Relaxed structures: I4/mmm Ba2PbO4(001) on C2/m Ga2O3(100)

2 cells of Ba2PbO4(001) on 2 of Ga2O3(100), with [110] along [001]; the film is strained by −0.3% and −4.7% in the plane and +2.1% along its normal. The learned potential PET-MAD placed the film on the substrate, for up to three pairs of terminations. DFT then relaxed up to 6 Å on each side of the interface, with the rest of the substrate held and the rest of the film rigid, and the same atoms of each slab alone.

The interface (12 Ba, 32 Ga, 72 O and 6 Pb atoms), relaxed in r2SCAN+rVV10:
122
Lattice="0 5.807 0 -6.0793 0 0 0 0 56" pbc="T T F"
O -4.562 1.219 6.895
O -1.522 1.219 6.895
O -4.56 4.522 6.914
O -1.52 4.522 6.914
Ga -3.042 5.777 7.172
Ga -0.002 5.777 7.172
Ga -4.56 2.866 7.773
Ga -1.52 2.866 7.773
O -3.04 2.854 8.835
O 0 2.854 8.835
O -3.04 5.8 9.063
O 0 5.8 9.063
Ga -4.559 5.769 10.078
Ga -1.52 5.769 10.078
Ga -3.042 2.958 10.784
Ga -0.002 2.958 10.784
O -4.561 4.153 10.918
O -1.522 4.153 10.918
O -4.561 1.573 10.988
O -1.521 1.573 10.988
O -3.04 2.749 12.807
O 0 2.749 12.807
O -3.04 0.141 12.895
O 0 0.141 12.895
Ga -4.559 1.353 12.975
Ga -1.52 1.353 12.975
Ga -3.04 4.341 13.783
Ga 0 4.341 13.783
O -4.559 4.299 14.821
O -1.52 4.299 14.821
O -4.559 1.485 14.905
O -1.52 1.485 14.905
Ga -3.04 1.442 15.944
Ga 0 1.442 15.944
Ga -4.559 4.431 16.752
Ga -1.52 4.431 16.752
O -3.04 5.643 16.832
O 0 5.643 16.832
O -3.04 3.035 16.92
O 0 3.035 16.92
O -4.559 4.206 18.748
O -1.52 4.206 18.748
O -4.559 1.599 18.836
O -1.52 1.599 18.836
Ga -3.04 2.811 18.916
Ga 0 2.811 18.916
Ga -4.559 5.799 19.724
Ga -1.52 5.799 19.724
O -3.04 2.943 20.847
O 0 2.943 20.847
O -3.04 5.756 20.763
O 0 5.756 20.763
Ga -4.559 2.9 21.885
Ga -1.52 2.9 21.885
Ga -3.04 0.081 22.693
Ga 0 0.081 22.693
O -4.559 1.293 22.773
O -1.52 1.293 22.773
O -4.559 4.492 22.861
O -1.52 4.492 22.861
O -6.067 5.664 24.689
O -3.055 5.665 24.688
O -6.067 3.079 24.774
O -3.056 3.074 24.769
Ga -4.559 4.286 24.87
Ga -1.524 4.264 24.855
Ga -6.008 1.463 25.63
Ga -3.115 1.462 25.637
O -1.52 1.428 26.54
O -4.565 1.431 26.755
O -4.553 4.386 26.837
O -1.53 4.384 26.794
Ga -0.018 4.372 27.832
Ga -3.024 4.373 27.871
Ga -1.515 1.472 28.351
O -2.98 0.178 28.827
O -0.059 0.162 28.823
O -2.992 2.743 28.793
O -0.055 2.754 28.789
Ga -4.568 1.455 28.976
O -4.578 1.478 30.916
Ba -4.808 4.316 31.142
Ba -1.736 1.379 31.341
O -1.559 4.239 31.304
O -3.457 5.499 33.209
O -0.354 0.246 33.317
O -5.856 3.116 33.346
Pb -4.666 1.399 33.379
O -2.889 2.545 33.44
Pb -1.627 4.295 33.355
Ba -1.569 1.392 35.405
Ba -4.613 4.308 35.361
O -1.638 4.339 35.517
O -4.678 1.344 35.598
O -1.598 1.39 37.965
O -4.638 4.293 37.965
Ba -4.638 1.393 38.177
Ba -1.599 4.297 38.177
Pb -1.599 1.391 40.161
O -3.116 2.847 40.159
O -0.08 2.844 40.163
Pb -4.638 4.295 40.161
O -3.119 5.748 40.163
O -0.076 5.75 40.159
Ba -4.637 1.393 42.144
Ba -1.597 4.296 42.144
O -1.599 1.391 42.357
O -4.639 4.294 42.357
O -4.637 1.395 44.72
O -1.597 4.299 44.72
Ba -1.604 1.391 44.927
Ba -4.644 4.294 44.927
Pb -4.636 1.393 46.91
O -3.122 2.849 46.928
O -0.081 2.84 46.918
Pb -1.597 4.296 46.91
O -3.121 5.744 46.918
O -0.082 5.753 46.928
Ba -1.594 1.391 48.889
Ba -4.634 4.294 48.889
O -4.639 1.392 49.068
O -1.599 4.295 49.068

The strained slab of I4/mmm Ba2PbO4(001) alone (12 Ba, 24 O and 6 Pb atoms), relaxed in r2SCAN+rVV10:
42
Lattice="0 5.807 0 -6.0793 0 0 0 0 32" pbc="T T F"
O -4.494 1.416 7.068
O -1.74 4.268 7.068
Ba -1.637 1.352 7.183
Ba -4.537 4.244 7.18
O -5.845 5.422 9.108
Pb -4.631 1.375 9.218
O -0.375 2.516 9.151
Pb -1.586 4.278 9.219
O -2.811 0.223 9.257
O -3.404 3.124 9.298
Ba -1.586 1.403 11.267
Ba -4.671 4.306 11.267
O -4.704 1.356 11.421
O -1.507 4.291 11.422
O -1.601 1.387 13.844
O -4.64 4.29 13.844
Ba -4.641 1.39 14.056
Ba -1.601 4.294 14.056
Pb -1.601 1.388 16.039
O -3.118 2.844 16.038
O -0.082 2.841 16.042
Pb -4.641 4.292 16.039
O -3.122 5.745 16.042
O -0.078 5.748 16.038
Ba -4.639 1.39 18.022
Ba -1.6 4.293 18.022
O -1.602 1.388 18.236
O -4.641 4.291 18.236
O -4.639 1.393 20.599
O -1.599 4.296 20.599
Ba -1.607 1.388 20.806
Ba -4.646 4.291 20.806
Pb -4.639 1.39 22.789
O -3.124 2.846 22.806
O -0.084 2.837 22.797
Pb -1.599 4.293 22.789
O -3.123 5.741 22.797
O -0.084 5.75 22.806
Ba -1.597 1.388 24.768
Ba -4.636 4.291 24.768
O -4.641 1.389 24.947
O -1.602 4.292 24.947
